Relaxed surfaces of SrIr2As2 (I4/mmm)

Miller indices refer to the conventional cell with roughly a = 4.0 Å, c = 12.0 Å. A slab's termination, or an adsorbate's site, needn't be the most stable one. Unless it was free, the lattice is the bulk crystal's, which may come from another functional.

A (001) slab (8 As, 8 Ir and 4 Sr atoms), relaxed in r2SCAN with the first 6 atoms held:
20
Lattice="5.7349 0 0 0 5.7349 0 0 0 27.68" pbc="T T F"
As 0 0 12.163
As 2.867 2.867 12.163
Sr 2.867 0 13.84
Sr 0 2.867 13.84
As 0 0 15.517
As 2.867 2.867 15.517
Sr 0 0 8.215
As 2.867 0 9.354
As 0 2.867 9.354
Ir 1.437 1.437 10.771
Ir 4.297 1.437 10.771
Ir 1.437 4.297 10.771
Ir 4.297 4.297 10.771
Ir 1.43 1.43 16.909
Ir 4.305 1.43 16.909
Ir 1.43 4.305 16.909
Ir 4.305 4.305 16.909
As 2.867 0 18.326
As 0 2.867 18.326
Sr 2.867 2.867 19.465

A (001) slab (8 As, 8 Ir and 4 Sr atoms), relaxed in r2SCAN with the first 11 atoms held:
20
Lattice="5.7349 0 0 0 5.7349 0 0 0 27.68" pbc="T T F"
Sr 0 0 6.965
As 2.867 0 8.104
As 0 2.867 8.104
Ir 1.437 1.437 9.521
Ir 4.297 1.437 9.521
Ir 1.437 4.297 9.521
Ir 4.297 4.297 9.521
As 0 0 10.913
As 2.867 2.867 10.913
Sr 2.867 0 12.59
Sr 0 2.867 12.59
As 0 0 14.142
As 2.867 2.867 14.332
Ir 1.409 1.409 15.643
Ir 4.326 1.409 15.643
Ir 1.409 4.326 15.643
Ir 4.326 4.326 15.643
As 2.867 0 17.055
As 0 2.867 17.055
Sr 2.867 2.867 18.149

A (001) slab with H added as an adsorbate (16 As, 1 H, 16 Ir and 8 Sr atoms), relaxed in r2SCAN with the first 22 atoms held:
41
Lattice="5.7349 5.7349 0 -5.7349 5.7349 0 0 0 27.68" pbc="T T F"
Sr 0 0 6.965
Sr 0 5.735 6.965
As 0 2.867 8.104
As -2.867 5.735 8.104
As 2.867 5.735 8.104
As 0 8.602 8.104
Ir -1.437 1.437 9.521
Ir 1.437 1.437 9.521
Ir -4.297 4.297 9.521
Ir -1.437 4.297 9.521
Ir 1.437 4.297 9.521
Ir 4.297 4.297 9.521
Ir -1.437 7.172 9.521
Ir 1.437 7.172 9.521
As 0 0 10.913
As -2.867 2.867 10.913
As 2.867 2.867 10.913
As 0 5.735 10.913
Sr 0 2.867 12.59
Sr -2.867 5.735 12.59
Sr 2.867 5.735 12.59
Sr 0 8.602 12.59
As -5.724 5.731 14.214
As -0.01 5.728 14.214
As -2.865 2.878 14.31
As -2.868 8.593 14.306
Ir -1.415 1.424 15.638
Ir 1.417 4.306 15.639
Ir 1.417 7.158 15.633
Ir -1.417 10.042 15.637
Ir -4.309 4.314 15.67
Ir -1.423 4.313 15.675
Ir -4.311 7.152 15.656
Ir -1.423 7.151 15.654
As 2.868 5.733 17.025
As 0.007 2.862 17.064
As -2.867 5.742 17.08
As -0.004 8.597 17.057
Sr 2.864 8.567 18.252
Sr 2.879 2.92 18.493
H 3.014 3.889 20.482

A (001) slab with H added as an adsorbate (16 As, 1 H, 16 Ir and 8 Sr atoms), relaxed in r2SCAN with the first 22 atoms held:
41
Lattice="5.7349 5.7349 0 -5.7349 5.7349 0 0 0 27.68" pbc="T T F"
Sr 0 0 6.965
Sr 0 5.735 6.965
As 0 2.867 8.104
As -2.867 5.735 8.104
As 2.867 5.735 8.104
As 0 8.602 8.104
Ir -1.437 1.437 9.521
Ir 1.437 1.437 9.521
Ir -4.297 4.297 9.521
Ir -1.437 4.297 9.521
Ir 1.437 4.297 9.521
Ir 4.297 4.297 9.521
Ir -1.437 7.172 9.521
Ir 1.437 7.172 9.521
As 0 0 10.913
As -2.867 2.867 10.913
As 2.867 2.867 10.913
As 0 5.735 10.913
Sr 0 2.867 12.59
Sr -2.867 5.735 12.59
Sr 2.867 5.735 12.59
Sr 0 8.602 12.59
As 0 5.845 14.251
As -2.771 8.602 14.29
As 2.771 8.602 14.29
As 0 11.36 14.251
Ir -1.472 4.357 15.527
Ir 1.472 4.357 15.527
Ir -4.263 7.113 15.527
Ir 4.263 7.113 15.527
Ir -1.421 7.181 15.782
Ir 1.421 7.181 15.782
Ir -1.421 10.024 15.782
Ir 1.421 10.024 15.782
As 0 2.867 16.734
As -2.867 5.735 17.121
As 2.867 5.735 17.121
As 0 8.602 17.232
Sr -2.408 2.867 18.427
Sr 2.408 2.867 18.427
H 0 2.867 19.628

A (001) slab with H added as an adsorbate (16 As, 1 H, 16 Ir and 8 Sr atoms), relaxed in r2SCAN with the first 22 atoms held:
41
Lattice="5.7349 5.7349 0 -5.7349 5.7349 0 0 0 27.68" pbc="T T F"
Sr 0 0 6.965
Sr 0 5.735 6.965
As 0 2.867 8.104
As -2.867 5.735 8.104
As 2.867 5.735 8.104
As 0 8.602 8.104
Ir -1.437 1.437 9.521
Ir 1.437 1.437 9.521
Ir -4.297 4.297 9.521
Ir -1.437 4.297 9.521
Ir 1.437 4.297 9.521
Ir 4.297 4.297 9.521
Ir -1.437 7.172 9.521
Ir 1.437 7.172 9.521
As 0 0 10.913
As -2.867 2.867 10.913
As 2.867 2.867 10.913
As 0 5.735 10.913
Sr 0 2.867 12.59
Sr -2.867 5.735 12.59
Sr 2.867 5.735 12.59
Sr 0 8.602 12.59
As -5.667 5.667 14.222
As 0.041 5.694 14.153
As -2.921 2.921 14.275
As 2.812 2.923 14.279
Ir -1.42 1.42 15.481
Ir -1.41 7.145 15.458
Ir -1.449 4.321 15.629
Ir -4.29 7.16 15.641
Ir 1.414 7.183 15.629
Ir -1.425 10.025 15.641
Ir 1.402 4.333 15.725
Ir -4.359 4.359 16.079
As -0.039 2.821 17.019
As 2.914 5.774 17.019
As -2.685 5.833 17.119
As -0.098 8.42 17.119
H -5.08 5.08 17.292
Sr -2.833 2.833 18.218
Sr 2.826 2.909 18.203

A (001) slab with S added as an adsorbate (16 As, 16 Ir, 1 S and 8 Sr atoms), relaxed in r2SCAN with the first 22 atoms held:
41
Lattice="5.7349 5.7349 0 -5.7349 5.7349 0 0 0 27.68" pbc="T T F"
Sr 0 0 6.965
Sr 0 5.735 6.965
As 0 2.867 8.104
As -2.867 5.735 8.104
As 2.867 5.735 8.104
As 0 8.602 8.104
Ir -1.437 1.437 9.521
Ir 1.437 1.437 9.521
Ir -4.297 4.297 9.521
Ir -1.437 4.297 9.521
Ir 1.437 4.297 9.521
Ir 4.297 4.297 9.521
Ir -1.437 7.172 9.521
Ir 1.437 7.172 9.521
As 0 0 10.913
As -2.867 2.867 10.913
As 2.867 2.867 10.913
As 0 5.735 10.913
Sr 0 2.867 12.59
Sr -2.867 5.735 12.59
Sr 2.867 5.735 12.59
Sr 0 8.602 12.59
As 0.058 5.735 14.224
As 5.677 5.735 14.224
As 2.867 2.929 14.279
As 2.867 8.541 14.279
Ir 1.412 1.439 15.567
Ir -1.412 4.296 15.567
Ir -1.412 7.174 15.567
Ir 1.412 10.031 15.567
Ir 1.44 4.318 15.714
Ir 4.295 4.318 15.714
Ir 1.44 7.152 15.714
Ir 4.295 7.152 15.714
As -2.867 5.735 16.911
As 0 2.867 17.053
As 2.867 5.735 17.142
As 0 8.602 17.053
Sr -2.867 3.016 18.368
Sr -2.867 8.454 18.368
S -2.867 5.735 19.383

A (001) slab (16 As, 16 Ir and 8 Sr atoms), relaxed in r2SCAN with the first 22 atoms held:
40
Lattice="5.7349 5.7349 0 -5.7349 5.7349 0 0 0 27.68" pbc="T T F"
Sr 0 0 6.965
Sr 0 5.735 6.965
As 0 2.867 8.104
As -2.867 5.735 8.104
As 2.867 5.735 8.104
As 0 8.602 8.104
Ir -1.437 1.437 9.521
Ir 1.437 1.437 9.521
Ir -4.297 4.297 9.521
Ir -1.437 4.297 9.521
Ir 1.437 4.297 9.521
Ir 4.297 4.297 9.521
Ir -1.437 7.172 9.521
Ir 1.437 7.172 9.521
As 0 0 10.913
As -2.867 2.867 10.913
As 2.867 2.867 10.913
As 0 5.735 10.913
Sr 0 2.867 12.59
Sr -2.867 5.735 12.59
Sr 2.867 5.735 12.59
Sr 0 8.602 12.59
As 0 0 14.143
As 0 5.735 14.143
As -2.867 2.867 14.324
As 2.867 2.868 14.324
Ir -1.409 1.409 15.64
Ir 1.409 1.409 15.639
Ir -4.326 4.326 15.639
Ir -1.409 4.326 15.639
Ir 1.409 4.326 15.64
Ir 4.326 4.326 15.64
Ir -1.409 7.144 15.639
Ir 1.409 7.144 15.64
As 0 2.867 17.052
As -2.867 5.735 17.052
As 2.867 5.735 17.052
As 0 8.602 17.052
Sr -2.867 2.867 18.146
Sr 2.867 2.867 18.146

A (001) slab (12 As, 12 Ir and 6 Sr atoms), relaxed in r2SCAN with the first 16 atoms held:
30
Lattice="5.7349 0 0 0 5.7349 0 0 0 33.82" pbc="T T F"
As 0 0 12.163
As 2.867 2.867 12.163
Sr 2.867 0 13.84
Sr 0 2.867 13.84
As 0 0 15.517
As 2.867 2.867 15.517
Ir 1.434 1.434 16.91
Ir 4.301 1.434 16.91
Ir 1.434 4.301 16.91
Ir 4.301 4.301 16.91
As 2.867 0 18.303
As 0 2.867 18.303
Sr 0 0 19.98
Sr 2.867 2.867 19.98
As 2.867 0 21.657
As 0 2.867 21.657
Sr 0 0 8.214
As 2.867 0 9.351
As 0 2.867 9.355
Ir 1.438 1.437 10.77
Ir 4.297 1.437 10.77
Ir 1.438 4.298 10.77
Ir 4.297 4.298 10.77
Ir 1.438 1.431 23.05
Ir 4.297 1.431 23.05
Ir 1.438 4.304 23.05
Ir 4.297 4.304 23.05
As 0 0 24.465
As 2.867 2.867 24.469
Sr 0 2.867 25.605

A (001) slab (6 As, 6 Ir and 3 Sr atoms), relaxed in r2SCAN with the first 7 atoms held:
15
Lattice="4.0552 0 0 0 4.0552 0 0 0 32.1431" pbc="T T F"
Sr 0 0 12.163
As 2.028 2.028 13.84
Ir 2.028 0 15.233
Ir 0 2.028 15.233
As 0 0 16.626
Sr 2.028 2.028 18.303
As 0 0 19.98
As 0 0 7.677
Ir 2.028 0 9.078
Ir 0 2.028 9.078
As 2.028 2.028 10.426
Ir 2.028 0 21.403
Ir 0 2.028 21.403
As 2.028 2.028 22.816
Sr 0 0 24.084

A (105) slab (24 As, 24 Ir and 12 Sr atoms), relaxed in r2SCAN with the first 22 atoms held:
60
Lattice="8.1104 0 0 -2.0276 11.8524 0 0 0 28.0045" pbc="T T F"
Sr 2.028 4.915 11.902
Sr 6.083 4.915 11.902
As 0 7.518 12.285
As 4.055 7.518 12.285
Ir 0 9.974 12.427
Ir 4.055 9.974 12.427
Ir 2.028 8.24 13.477
Ir 6.083 8.24 13.477
As 2.028 10.696 13.618
As 6.083 10.696 13.618
Sr 2.028 1.446 14.002
Sr 6.083 1.446 14.002
As 0 4.049 14.386
As 4.055 4.049 14.386
Ir 0 6.505 14.527
Ir 4.055 6.505 14.527
Ir 2.028 4.771 15.578
Ir 6.083 4.771 15.578
As 2.028 7.227 15.719
As 6.083 7.227 15.719
Sr 0 9.83 16.103
Sr 4.055 9.83 16.103
Sr 0.004 0.636 8.113
As 2.07 2.893 8.287
As 6.039 2.89 8.284
As -0.002 6.552 8.773
Ir 1.937 5.26 8.863
Ir 6.168 5.26 8.86
As 4.053 6.177 8.957
Ir -0.002 3.43 9.477
Ir 4.055 3.494 9.52
Sr 2.029 8.526 9.989
Sr 6.08 8.5 10.04
As 0.02 11.008 10.124
As 4.035 10.987 10.106
Ir 2.058 1.594 10.401
Ir 6.049 1.576 10.384
Ir 6.077 11.66 11.342
Ir 2.032 11.689 11.378
As -0.007 2.263 11.549
As 4.059 2.317 11.609
As 4.052 0.576 16.396
As 0.007 0.63 16.456
Ir 4.051 3.056 16.626
Ir 0.006 3.085 16.663
Ir 2.062 1.317 17.621
Ir 6.052 1.299 17.603
As 6.062 3.737 17.881
As 2.048 3.759 17.898
Sr 0.002 6.246 17.965
Sr 4.053 6.219 18.015
Ir 2.028 11.251 18.485
Ir 6.085 11.315 18.528
As 2.03 8.568 19.047
Ir -0.085 9.485 19.144
Ir 4.145 9.485 19.141
As 6.085 8.193 19.231
As 2.072 0.003 19.721
As 6.041 0 19.717
Sr -0.004 2.257 19.891

A (103) slab (10 As, 10 Ir and 5 Sr atoms), relaxed in r2SCAN:
25
Lattice="4.0552 0 0 -2.0276 8.6429 0 0 0 28.3638" pbc="T T F"
As 0 3.734 8.106
As 2.028 0.124 8.223
Ir 2.028 2.595 8.339
Sr 2.028 6.208 8.507
Ir 0 0.909 9.273
Ir 0 7.971 10.594
As 0 5.559 10.998
Sr 2.028 3.024 11.318
As 0 0.312 11.581
Ir 2.028 6.519 12.012
Ir 0 5.123 13.467
As 0 2.71 13.924
Sr 2.028 0.081 14.182
As 2.028 6.095 14.44
Ir 2.028 3.681 14.897
Ir 0 2.286 16.351
As 2.028 8.493 16.782
Sr 0 5.78 17.046
As 2.028 3.246 17.366
Ir 2.028 0.834 17.769
Ir 2.028 7.896 19.091
Sr 0 2.596 19.856
Ir 0 6.21 20.025
As 2.028 0.038 20.141
As 2.028 5.071 20.258

A (116) slab (14 As, 14 Ir and 7 Sr atoms), relaxed in r2SCAN with the first 15 atoms held:
35
Lattice="5.7349 0 0 0 10.5689 0 0 0 25.9972" pbc="T T F"
As 0 10.442 11.032
Ir 1.434 1.85 11.333
Ir 4.301 1.85 11.333
Sr 0 7.134 11.333
As 0 3.826 11.634
As 2.867 8.108 12.698
Sr 2.867 4.8 12.999
Ir 1.434 10.085 12.999
Ir 4.301 10.085 12.999
As 2.867 1.492 13.3
As 0 5.774 14.363
Sr 0 2.466 14.664
Ir 1.434 7.751 14.664
Ir 4.301 7.751 14.664
As 0 9.727 14.965
As 0 4.964 7.88
As 0 8.812 8.115
Sr 0 1.621 8.247
Ir 1.38 6.885 8.497
Ir 4.355 6.885 8.497
As 2.867 2.216 9.303
Ir 1.453 4.187 9.696
Ir 4.282 4.187 9.696
Sr 2.867 9.564 9.736
As 2.867 6.164 10.172
As 2.867 3.436 15.825
Sr 2.867 0.036 16.261
Ir 1.453 5.413 16.301
Ir 4.282 5.413 16.301
As 2.867 7.384 16.694
Ir 1.38 2.715 17.501
Ir 4.355 2.715 17.501
Sr 0 7.979 17.75
As 0 0.788 17.882
As 0 4.636 18.117
